Relaxed structures: Ia-3 In2O3(100) on P43212 ZnP2(001)

1 cell of In2O3(100) on 4 of ZnP2(001), with [010] along [100]; the film is strained by −0.8% and −0.8% in the plane and +0.8% along its normal. The learned potential PET-MAD placed the film on the substrate, for up to three pairs of terminations. DFT then relaxed up to 6 Å on each side of the interface, with the rest of the substrate held and the rest of the film rigid, and the same atoms of each slab alone.

The interface (64 In, 96 O, 64 P and 32 Zn atoms), relaxed in r2SCAN+rVV10:
256
Lattice="10.0732 0 0 0 10.0732 0 0 0 53.76" pbc="T T F"
P 3.63 1.012 6.767
P 8.667 1.012 6.767
P 3.63 6.048 6.767
P 8.667 6.048 6.767
Zn 2.032 4.403 7.175
Zn 7.069 4.403 7.175
Zn 2.032 9.44 7.175
Zn 7.069 9.44 7.175
P 2.632 2.392 8.117
P 7.668 2.392 8.117
P 2.632 7.429 8.117
P 7.668 7.429 8.117
P 0.034 0.035 8.162
P 5.071 0.035 8.162
P 0.034 5.072 8.162
P 5.071 5.072 8.162
P 0.971 1.59 9.36
P 6.008 1.59 9.36
P 0.971 6.626 9.36
P 6.008 6.626 9.36
Zn 4.339 3.268 9.507
Zn 9.375 3.268 9.507
Zn 4.339 8.305 9.507
Zn 9.375 8.305 9.507
Zn 1.743 0.681 11.36
Zn 6.78 0.681 11.36
Zn 1.743 5.718 11.36
Zn 6.78 5.718 11.36
P 3.431 4.037 11.513
P 8.468 4.037 11.513
P 3.431 9.074 11.513
P 8.468 9.074 11.513
P 2.56 2.422 12.742
P 7.597 2.422 12.742
P 4.995 4.94 12.707
P 10.032 4.94 12.707
P 2.56 7.459 12.742
P 7.597 7.459 12.742
P 4.995 9.977 12.707
P 10.032 9.977 12.707
P 4.124 1.519 13.936
P 9.161 1.519 13.936
P 4.124 6.556 13.936
P 9.161 6.556 13.936
Zn 0.775 3.2 14.09
Zn 5.811 3.2 14.09
Zn 0.775 8.236 14.09
Zn 5.811 8.236 14.09
Zn 3.2 0.775 15.951
Zn 8.236 0.775 15.951
Zn 3.2 5.811 15.951
Zn 8.236 5.811 15.951
P 1.519 4.124 16.105
P 6.556 4.124 16.105
P 1.519 9.161 16.105
P 6.556 9.161 16.105
P 2.422 2.56 17.299
P 7.459 2.56 17.299
P 4.94 4.995 17.334
P 9.977 4.995 17.334
P 2.422 7.597 17.299
P 7.459 7.597 17.299
P 4.94 10.032 17.334
P 9.977 10.032 17.334
P 4.027 3.436 18.544
P 9.082 3.434 18.537
P 9.082 8.446 18.517
P 4.041 8.466 18.537
Zn 5.688 1.752 18.639
Zn 0.689 1.749 18.679
Zn 0.7 6.757 18.708
Zn 5.728 6.777 18.696
Zn 8.321 4.372 20.545
Zn 8.27 9.379 20.475
P 6.577 0.993 20.623
Zn 3.336 4.333 20.606
Zn 3.302 9.359 20.568
P 1.63 1.008 20.687
P 6.639 6.064 20.733
P 1.62 6.007 20.751
P 0.108 9.984 21.738
P 7.412 2.655 21.826
P 5.072 0.087 21.892
P 2.493 2.565 21.998
P 0.053 5.125 21.969
P 5.106 5.119 21.951
P 2.501 7.646 21.982
P 7.47 7.708 21.956
Zn 8.864 1.337 22.935
Zn 9.474 7.155 22.952
Zn 4.498 2.022 23.072
P 5.937 8.608 23.195
P 1.055 3.608 23.279
P 6.135 3.655 23.284
Zn 4.271 6.847 23.303
P 1.086 8.707 23.265
O 10.034 2.697 23.903
O 8.435 0.516 24.548
In 6.887 9.682 25.539
In 2.106 3.896 25.571
In 4.42 6.73 25.828
In 9.408 1.647 25.993
O 5.505 0.733 26.612
O 3.402 2.708 26.619
O 6.209 8.015 26.576
O 0.856 0.307 26.709
O 7.997 3.115 26.7
O 2.682 5.488 26.667
O 0.656 3.118 26.903
O 5.501 5.448 27.134
O 3.381 8.054 27.139
O 8.169 0.301 27.225
In 2.039 1.608 27.89
In 6.824 1.818 27.933
In 4.101 4.201 28.009
In 4.804 9.319 27.963
In 9.213 4.045 28.117
In 6.786 6.723 28.128
In 2.102 6.816 28.175
In 9.746 9.45 28.187
O 3.268 0.267 29.028
O 0.587 5.352 28.971
O 8.296 8.104 29.001
O 5.608 3.167 29.061
O 7.932 5.387 29.321
O 0.567 0.829 29.45
O 8.353 2.635 29.446
O 2.85 3.002 29.415
O 5.51 7.772 29.435
O 0.94 8.105 29.369
O 5.996 0.43 29.456
O 3.367 5.736 29.459
In 4.433 1.714 30.246
In 9.463 6.729 30.232
In 6.955 3.881 30.589
In 1.938 4.531 30.586
In 6.942 8.97 30.578
In 1.945 9.632 30.59
In 9.479 1.716 30.968
In 4.447 6.756 30.966
O 7.916 0.393 31.715
O 0.971 3.036 31.714
O 6.004 5.425 31.716
O 2.879 8.075 31.716
O 3.347 0.749 31.801
O 5.542 2.679 31.8
O 0.507 5.792 31.8
O 8.378 7.711 31.799
O 0.595 0.294 32.163
O 8.291 3.135 32.164
O 3.249 5.329 32.164
O 5.638 8.173 32.163
In 1.925 1.714 33.148
In 6.96 1.714 33.148
In 4.787 4.236 33.148
In 9.822 4.236 33.147
In 1.924 6.75 33.148
In 6.963 6.75 33.147
In 4.101 9.264 33.149
In 9.137 9.266 33.148
O 5.631 0.293 34.133
O 3.255 3.136 34.132
O 8.286 5.329 34.132
O 0.6 8.172 34.132
O 8.381 0.749 34.496
O 0.504 2.678 34.494
O 5.546 5.793 34.497
O 3.342 7.71 34.496
O 2.878 0.393 34.581
O 6.008 3.036 34.581
O 0.969 5.425 34.58
O 7.919 8.075 34.581
In 4.443 1.715 35.364
In 9.481 6.75 35.367
In 1.929 3.892 35.703
In 6.958 4.573 35.707
In 1.928 8.929 35.706
In 6.958 9.609 35.704
In 9.48 1.715 36.044
In 4.442 6.75 36.047
O 0.967 0.389 36.831
O 7.916 3.038 36.831
O 2.879 5.429 36.83
O 6.008 8.072 36.829
O 5.543 0.755 36.915
O 3.341 2.674 36.914
O 8.384 5.785 36.916
O 0.506 7.716 36.915
O 8.286 0.293 37.279
O 0.601 3.136 37.278
O 5.631 5.33 37.278
O 3.254 8.171 37.278
In 1.926 1.714 38.262
In 6.961 1.714 38.263
In 4.1 4.229 38.263
In 9.138 4.228 38.264
In 1.924 6.75 38.263
In 6.962 6.751 38.262
In 4.785 9.273 38.262
In 9.824 9.272 38.263
O 3.25 0.292 39.247
O 5.637 3.135 39.247
O 0.595 5.33 39.247
O 8.291 8.173 39.247
O 0.509 0.757 39.611
O 8.379 2.673 39.611
O 3.344 5.786 39.61
O 5.541 7.715 39.609
O 6.005 0.388 39.695
O 2.882 3.038 39.695
O 7.915 5.429 39.696
O 0.971 8.072 39.696
In 9.479 6.751 40.439
In 4.444 1.714 40.467
In 6.953 3.932 40.827
In 1.926 4.582 40.809
In 6.962 8.918 40.808
In 1.934 9.571 40.827
In 4.444 6.751 41.131
In 9.48 1.714 41.183
O 5.99 5.461 41.913
O 0.563 5.835 41.926
O 8.325 7.667 41.926
O 2.9 8.041 41.912
O 3.38 0.702 42.049
O 5.508 2.727 42.047
O 7.943 0.358 42.096
O 0.947 3.067 42.093
O 3.241 5.319 42.346
O 5.65 8.183 42.347
O 0.593 0.351 42.437
O 8.296 3.079 42.438
In 2.018 1.711 43.316
In 6.87 1.718 43.313
In 9.791 4.449 43.286
In 9.175 9.051 43.287
In 4.762 4.342 43.371
In 4.13 9.161 43.368
In 2 6.651 43.469
In 6.891 6.852 43.472
O 3.304 3.09 44.247
O 8.197 5.347 44.162
O 0.695 8.154 44.164
O 5.586 0.34 44.25
O 0.864 5.389 44.745
O 5.504 5.713 44.724
O 3.388 7.792 44.717
O 8.031 8.111 44.746
O 2.689 0.543 45.088
O 6.194 2.893 45.079
In 4.443 1.715 45.246
In 6.991 4.74 45.799
In 9.485 6.749 45.758
In 1.904 8.762 45.798
O 8.301 5.556 47.013
O 0.594 7.944 47.012

The strained slab of Ia-3 In2O3(100) alone (64 In and 96 O atoms), relaxed in r2SCAN+rVV10:
160
Lattice="10.0732 0 0 0 10.0732 0 0 0 35.84" pbc="T T F"
O 8.285 0.504 6.619
O 0.58 2.917 6.619
In 9.469 1.711 7.84
In 1.888 3.732 7.835
In 6.976 9.763 7.835
In 4.432 6.748 8.329
O 2.675 5.577 8.539
O 6.188 7.919 8.539
O 0.843 0.361 8.878
O 5.491 0.674 8.906
O 3.373 2.749 8.907
O 8.021 3.062 8.878
O 5.542 5.401 9.398
O 3.321 8.095 9.397
O 8.16 0.277 9.487
O 0.704 3.146 9.488
In 1.986 1.616 10.154
In 6.877 1.807 10.153
In 9.157 4.014 10.334
In 4.11 4.124 10.258
In 2.017 6.741 10.307
In 6.846 6.755 10.307
In 4.753 9.372 10.257
In 9.78 9.483 10.335
O 0.575 5.395 11.184
O 8.288 8.101 11.184
O 3.231 0.28 11.28
O 5.633 3.142 11.279
O 7.922 5.392 11.533
O 0.941 8.104 11.532
O 3.357 5.736 11.592
O 5.505 7.76 11.592
O 5.979 0.42 11.72
O 0.547 0.795 11.696
O 8.316 2.628 11.695
O 2.884 3.002 11.722
In 9.468 6.748 12.435
In 4.432 1.711 12.489
In 6.947 3.88 12.81
In 1.918 4.533 12.793
In 6.944 8.964 12.793
In 1.916 9.616 12.811
In 9.467 1.711 13.183
In 4.431 6.748 13.154
O 7.903 0.39 13.93
O 0.959 3.033 13.929
O 5.992 5.422 13.93
O 2.867 8.072 13.931
O 3.335 0.746 14.015
O 5.53 2.676 14.014
O 0.494 5.788 14.015
O 8.365 7.707 14.013
O 0.582 0.291 14.378
O 8.278 3.132 14.378
O 3.237 5.326 14.379
O 5.626 8.17 14.378
In 1.913 1.711 15.362
In 6.948 1.711 15.363
In 4.775 4.233 15.363
In 9.81 4.233 15.362
In 1.912 6.747 15.363
In 6.95 6.747 15.362
In 4.089 9.261 15.364
In 9.124 9.263 15.362
O 5.619 0.29 16.347
O 3.242 3.133 16.346
O 8.274 5.325 16.347
O 0.588 8.169 16.347
O 8.368 0.746 16.71
O 0.492 2.675 16.709
O 5.534 5.79 16.711
O 3.329 7.706 16.71
O 2.866 0.39 16.796
O 5.995 3.033 16.796
O 0.956 5.422 16.794
O 7.906 8.072 16.795
In 4.431 1.712 17.579
In 9.469 6.747 17.581
In 1.916 3.889 17.918
In 6.946 4.57 17.922
In 1.916 8.926 17.921
In 6.946 9.606 17.919
In 9.467 1.712 18.259
In 4.43 6.747 18.261
O 0.955 0.385 19.045
O 7.904 3.035 19.046
O 2.867 5.426 19.044
O 5.995 8.069 19.044
O 5.531 0.752 19.129
O 3.328 2.671 19.128
O 8.371 5.782 19.13
O 0.493 7.713 19.129
O 8.273 0.29 19.494
O 0.589 3.133 19.493
O 5.619 5.327 19.493
O 3.242 8.168 19.493
In 1.914 1.71 20.477
In 6.949 1.711 20.478
In 4.088 4.226 20.477
In 9.125 4.225 20.479
In 1.911 6.747 20.477
In 6.949 6.748 20.477
In 4.773 9.269 20.476
In 9.811 9.269 20.478
O 3.237 0.289 21.462
O 5.625 3.132 21.462
O 0.582 5.327 21.462
O 8.279 8.17 21.461
O 0.497 0.754 21.826
O 8.366 2.67 21.825
O 3.332 5.782 21.825
O 5.529 7.712 21.824
O 5.993 0.385 21.909
O 2.87 3.035 21.91
O 7.903 5.426 21.91
O 0.959 8.069 21.91
In 4.432 1.71 22.681
In 9.467 6.748 22.653
In 6.941 3.928 23.042
In 1.913 4.579 23.023
In 6.949 8.915 23.022
In 1.921 9.568 23.042
In 4.432 6.748 23.345
In 9.467 1.711 23.398
O 5.978 5.458 24.128
O 0.55 5.832 24.141
O 8.312 7.664 24.141
O 2.887 8.038 24.126
O 7.931 0.355 24.311
O 3.368 0.699 24.264
O 5.496 2.724 24.262
O 0.935 3.064 24.307
O 3.229 5.316 24.56
O 5.638 8.18 24.561
O 0.581 0.348 24.652
O 8.284 3.076 24.653
In 2.005 1.707 25.53
In 6.858 1.715 25.527
In 9.778 4.446 25.501
In 9.163 9.048 25.501
In 4.75 4.339 25.586
In 4.118 9.158 25.583
In 1.987 6.648 25.684
In 6.878 6.849 25.687
O 8.184 5.344 26.376
O 0.682 8.151 26.378
O 5.574 0.337 26.465
O 3.292 3.087 26.461
O 5.492 5.709 26.939
O 3.375 7.789 26.932
O 0.852 5.386 26.96
O 8.019 8.108 26.961
O 2.677 0.54 27.303
O 6.182 2.889 27.294
In 4.431 1.712 27.461
In 6.979 4.737 28.014
In 9.473 6.746 27.973
In 1.891 8.759 28.013
O 8.289 5.553 29.228
O 0.582 7.941 29.227

The interface (64 In, 96 O, 64 P and 32 Zn atoms), relaxed in r2SCAN+rVV10:
256
Lattice="10.0732 0 0 0 10.0732 0 0 0 53.76" pbc="T T F"
P 3.63 1.012 7.073
P 8.667 1.012 7.073
P 3.63 6.048 7.073
P 8.667 6.048 7.073
Zn 2.032 4.403 7.48
Zn 7.069 4.403 7.48
Zn 2.032 9.44 7.48
Zn 7.069 9.44 7.48
P 2.632 2.392 8.422
P 7.668 2.392 8.422
P 2.632 7.429 8.422
P 7.668 7.429 8.422
P 0.034 0.035 8.467
P 5.071 0.035 8.467
P 0.034 5.072 8.467
P 5.071 5.072 8.467
P 0.971 1.59 9.665
P 6.008 1.59 9.665
P 0.971 6.626 9.665
P 6.008 6.626 9.665
Zn 4.339 3.268 9.812
Zn 9.375 3.268 9.812
Zn 4.339 8.305 9.812
Zn 9.375 8.305 9.812
Zn 1.743 0.681 11.665
Zn 6.78 0.681 11.665
Zn 1.743 5.718 11.665
Zn 6.78 5.718 11.665
P 3.431 4.037 11.819
P 8.468 4.037 11.819
P 3.431 9.074 11.819
P 8.468 9.074 11.819
P 2.56 2.422 13.047
P 7.597 2.422 13.047
P 4.995 4.94 13.013
P 10.032 4.94 13.013
P 2.56 7.459 13.047
P 7.597 7.459 13.047
P 4.995 9.977 13.013
P 10.032 9.977 13.013
P 4.124 1.519 14.241
P 9.161 1.519 14.241
P 4.124 6.556 14.241
P 9.161 6.556 14.241
Zn 0.775 3.2 14.395
Zn 5.811 3.2 14.395
Zn 0.775 8.236 14.395
Zn 5.811 8.236 14.395
Zn 3.2 0.775 16.256
Zn 8.236 0.775 16.256
Zn 3.2 5.811 16.256
Zn 8.236 5.811 16.256
P 1.519 4.124 16.41
P 6.556 4.124 16.41
P 1.519 9.161 16.41
P 6.556 9.161 16.41
P 2.422 2.56 17.604
P 7.459 2.56 17.604
P 4.94 4.995 17.639
P 9.977 4.995 17.639
P 2.422 7.597 17.604
P 7.459 7.597 17.604
P 4.94 10.032 17.639
P 9.977 10.032 17.639
P 4.043 8.454 18.822
P 9.088 8.45 18.83
P 4.027 3.435 18.853
P 9.071 3.442 18.855
Zn 0.663 1.763 18.968
Zn 5.721 1.755 18.958
Zn 0.675 6.764 18.977
Zn 5.75 6.76 19.034
Zn 3.212 9.441 20.742
P 6.739 0.953 20.884
Zn 8.365 4.344 20.915
Zn 3.253 4.366 20.877
Zn 8.366 9.279 20.887
P 1.559 1.061 21.008
P 1.482 6.033 21.034
P 6.669 5.982 21.065
P 5.099 0.086 21.93
P 2.382 7.728 22.121
P 0.072 0.027 22.207
P 7.382 2.644 22.216
P 5.074 5.045 22.234
P 2.548 2.563 22.291
P 10.024 5.264 22.385
P 7.573 7.575 22.362
Zn 9.239 1.859 23.209
P 5.913 8.586 23.212
Zn 4.183 6.91 23.335
P 1.098 3.715 23.437
Zn 4.484 1.728 23.542
P 0.987 8.624 23.532
P 5.999 3.548 23.605
Zn 9.1 7.23 24.308
O 4.107 0.312 24.717
In 2.585 5.06 25.217
O 3.389 6.937 25.168
In 2.256 10.055 25.425
In 5.064 8.522 25.606
In 9.938 3.053 25.751
O 8.883 7.193 26.164
O 1.558 1.792 26.262
O 8.383 4.326 26.325
O 3.917 4.126 26.472
O 6.533 9.76 26.491
O 0.927 9.05 26.638
O 1.124 4.553 26.68
O 8.835 1.659 26.819
O 5.905 6.981 26.77
O 3.679 9.287 27.036
In 9.521 5.688 27.538
In 7.513 8.176 27.538
In 2.49 3.084 27.747
In 4.769 5.595 27.748
In 0.195 0.534 27.836
In 7.613 3.059 27.817
In 5.234 0.395 27.923
In 2.28 8.092 27.945
O 3.772 1.624 28.732
O 6.204 4.442 28.729
O 1.027 6.588 28.731
O 8.756 9.492 28.767
O 8.348 6.785 29.04
O 6.519 1.738 29.087
O 1.058 2.115 29.076
O 8.962 4.077 29.119
O 3.791 7.053 29.061
O 3.437 4.358 29.203
O 6.061 8.994 29.187
O 1.383 9.403 29.363
In 4.967 3.049 29.97
In 9.897 8.019 29.975
In 7.459 0.163 30.31
In 2.426 0.867 30.329
In 7.508 5.251 30.29
In 2.413 5.862 30.3
In 9.997 3.045 30.642
In 4.933 8.046 30.652
O 8.422 1.706 31.427
O 1.473 4.356 31.427
O 6.514 6.745 31.425
O 3.385 9.388 31.426
O 3.847 2.071 31.51
O 6.049 3.99 31.511
O 1.012 7.102 31.511
O 8.89 9.032 31.512
O 1.107 1.608 31.874
O 8.792 4.452 31.875
O 3.76 6.646 31.874
O 6.137 9.487 31.874
In 4.606 0.515 32.859
In 9.644 0.517 32.86
In 2.432 3.031 32.858
In 7.467 3.031 32.859
In 0.257 5.545 32.859
In 5.292 5.545 32.858
In 2.43 8.067 32.859
In 7.468 8.067 32.858
O 6.143 1.609 33.843
O 3.756 4.452 33.843
O 8.797 6.645 33.843
O 1.101 9.488 33.844
O 8.885 2.072 34.207
O 1.015 3.988 34.208
O 6.047 7.103 34.205
O 3.85 9.032 34.206
O 3.388 1.706 34.291
O 6.511 4.356 34.291
O 1.477 6.745 34.292
O 8.421 9.388 34.292
In 4.951 3.031 35.077
In 9.986 8.066 35.075
In 2.428 0.172 35.415
In 7.471 0.852 35.417
In 2.428 5.208 35.418
In 7.471 5.889 35.414
In 9.985 3.031 35.758
In 4.949 8.066 35.755
O 1.477 1.709 36.54
O 8.422 4.352 36.541
O 3.385 6.743 36.542
O 6.51 9.393 36.542
O 6.048 2.065 36.626
O 3.853 3.996 36.627
O 8.884 7.107 36.624
O 1.013 9.026 36.626
O 8.797 1.61 36.989
O 1.101 4.451 36.989
O 6.144 6.645 36.989
O 3.755 9.488 36.99
In 0.255 0.509 37.973
In 5.293 0.509 37.974
In 2.431 3.03 37.973
In 7.467 3.031 37.974
In 4.607 5.553 37.975
In 9.643 5.552 37.974
In 2.43 8.068 37.974
In 7.469 8.068 37.973
O 3.761 1.608 38.958
O 6.137 4.451 38.958
O 1.107 6.646 38.958
O 8.792 9.489 38.958
O 1.01 2.067 39.32
O 8.887 3.995 39.321
O 3.848 7.108 39.322
O 6.052 9.024 39.322
O 6.514 1.709 39.407
O 3.385 4.352 39.407
O 8.425 6.743 39.406
O 1.475 9.393 39.406
In 4.962 3.05 40.184
In 9.96 8.06 40.194
In 7.467 0.18 40.519
In 2.443 0.873 40.498
In 2.388 5.853 40.5
In 7.49 5.197 40.55
In 4.944 8.03 40.848
In 0.001 3.102 40.856
O 8.509 1.724 41.529
O 3.822 2.116 41.666
O 1.579 4.324 41.675
O 6.459 6.707 41.651
O 0.92 7.035 41.726
O 3.381 9.358 41.734
O 6.109 3.97 41.794
O 8.832 9.01 41.843
O 1.182 1.632 42.026
O 8.837 4.481 42.119
O 3.683 6.642 42.097
O 6.098 9.443 42.08
In 4.606 0.622 42.912
In 9.754 0.583 42.94
In 5.104 5.435 43.019
In 2.302 8.038 42.987
In 7.633 2.977 43.074
In 7.349 8.056 43.102
In 0.431 5.397 43.211
In 2.411 2.922 43.331
O 6.238 1.537 43.808
O 1.086 9.502 43.929
O 8.847 6.605 44.058
O 4.014 4.141 44.184
O 5.949 6.937 44.349
O 8.906 1.777 44.381
O 0.852 3.781 44.363
O 3.449 1.393 44.451
O 1.519 6.843 44.557
O 6.853 3.902 44.913
In 10.051 8.135 44.953
O 8.161 8.999 45.05
In 7.378 5.759 45.173
In 4.988 2.646 45.265
In 7.445 0.859 45.485
O 6.036 1.603 46.693

The strained slab of Ia-3 In2O3(100) alone (64 In and 96 O atoms), relaxed in r2SCAN+rVV10:
160
Lattice="10.0732 0 0 0 10.0732 0 0 0 35.84" pbc="T T F"
O 3.878 9.493 6.654
In 2.473 0.177 7.858
In 2.523 5.309 8.119
In 4.902 8.432 8.083
O 1.743 2.097 8.308
In 9.927 2.984 8.37
O 3.055 7.157 8.451
O 8.376 4.268 8.782
O 1.008 9.334 8.944
O 6.442 9.689 8.891
O 3.942 4.161 8.998
O 9.067 7.335 8.999
O 5.886 6.944 9.159
O 1.058 4.5 9.276
O 8.835 1.625 9.419
O 3.669 9.541 9.53
In 7.497 8.171 9.995
In 9.461 5.705 10.117
In 2.535 3.05 10.241
In 2.247 8.108 10.249
In 7.592 3.063 10.339
In 4.777 5.663 10.316
In 0.144 0.438 10.382
In 5.294 0.402 10.423
O 6.203 4.453 11.239
O 1.053 6.609 11.227
O 3.797 1.653 11.251
O 8.716 9.474 11.312
O 1.069 2.087 11.506
O 3.78 7.127 11.546
O 6.518 1.741 11.606
O 8.964 4.056 11.617
O 3.43 4.386 11.702
O 8.312 6.772 11.681
O 6.067 8.983 11.673
O 1.388 9.37 11.803
In 4.95 3.063 12.483
In 9.89 7.995 12.473
In 7.451 0.15 12.832
In 2.424 0.84 12.809
In 7.501 5.24 12.832
In 2.397 5.9 12.782
In 10.006 3.037 13.136
In 4.926 8.044 13.146
O 8.412 1.705 13.933
O 1.464 4.355 13.933
O 6.504 6.744 13.931
O 3.376 9.387 13.932
O 3.837 2.07 14.016
O 6.04 3.989 14.017
O 1.002 7.101 14.017
O 8.88 9.031 14.018
O 1.098 1.607 14.38
O 8.782 4.451 14.381
O 3.75 6.645 14.38
O 6.128 9.486 14.38
In 4.597 0.514 15.365
In 9.634 0.515 15.366
In 2.422 3.03 15.364
In 7.457 3.03 15.365
In 0.247 5.544 15.365
In 5.282 5.544 15.364
In 2.42 8.066 15.365
In 7.458 8.066 15.364
O 6.133 1.608 16.349
O 3.746 4.451 16.349
O 8.788 6.644 16.349
O 1.091 9.487 16.349
O 8.875 2.071 16.713
O 1.006 3.987 16.714
O 6.037 7.102 16.711
O 3.841 9.031 16.712
O 3.379 1.705 16.797
O 6.502 4.355 16.797
O 1.468 6.744 16.798
O 8.412 9.387 16.798
In 4.941 3.03 17.584
In 9.976 8.065 17.581
In 2.418 0.171 17.921
In 7.461 0.851 17.923
In 2.418 5.207 17.924
In 7.462 5.888 17.92
In 9.975 3.03 18.264
In 4.94 8.065 18.261
O 1.468 1.708 19.046
O 8.412 4.351 19.047
O 3.376 6.741 19.048
O 6.5 9.392 19.047
O 6.039 2.064 19.132
O 3.844 3.995 19.133
O 8.874 7.106 19.131
O 1.003 9.025 19.132
O 8.787 1.609 19.495
O 1.091 4.45 19.495
O 6.135 6.644 19.495
O 3.746 9.487 19.496
In 0.245 0.507 20.479
In 5.284 0.508 20.48
In 2.422 3.029 20.479
In 7.457 3.03 20.48
In 4.598 5.552 20.481
In 9.633 5.551 20.48
In 2.421 8.066 20.48
In 7.459 8.066 20.479
O 3.751 1.607 21.464
O 6.128 4.45 21.464
O 1.097 6.645 21.464
O 8.783 9.488 21.464
O 1.001 2.065 21.826
O 8.877 3.994 21.827
O 3.838 7.107 21.828
O 6.042 9.023 21.828
O 6.504 1.708 21.913
O 3.375 4.351 21.913
O 8.415 6.742 21.912
O 1.465 9.392 21.912
In 4.953 3.049 22.69
In 9.95 8.059 22.7
In 7.457 0.179 23.025
In 2.434 0.872 23.004
In 2.378 5.852 23.006
In 7.48 5.196 23.056
In 10.065 3.101 23.362
In 4.934 8.029 23.354
O 8.5 1.723 24.035
O 3.813 2.115 24.172
O 1.57 4.323 24.181
O 6.45 6.706 24.157
O 0.911 7.034 24.233
O 3.371 9.357 24.241
O 6.099 3.969 24.299
O 8.822 9.009 24.349
O 1.173 1.631 24.532
O 8.827 4.48 24.625
O 3.673 6.641 24.603
O 6.089 9.441 24.586
In 4.596 0.621 25.418
In 9.744 0.582 25.445
In 5.094 5.434 25.525
In 2.292 8.037 25.494
In 7.623 2.975 25.58
In 7.339 8.055 25.608
In 0.422 5.396 25.717
In 2.401 2.921 25.837
O 6.228 1.536 26.314
O 1.076 9.501 26.435
O 8.838 6.604 26.564
O 4.005 4.14 26.69
O 8.897 1.776 26.887
O 0.842 3.78 26.869
O 5.939 6.936 26.855
O 3.439 1.392 26.957
O 1.509 6.841 27.063
O 6.843 3.901 27.419
In 10.041 8.134 27.459
O 8.151 8.998 27.556
In 7.369 5.758 27.679
In 4.978 2.645 27.771
In 7.436 0.858 27.991
O 6.027 1.602 29.199
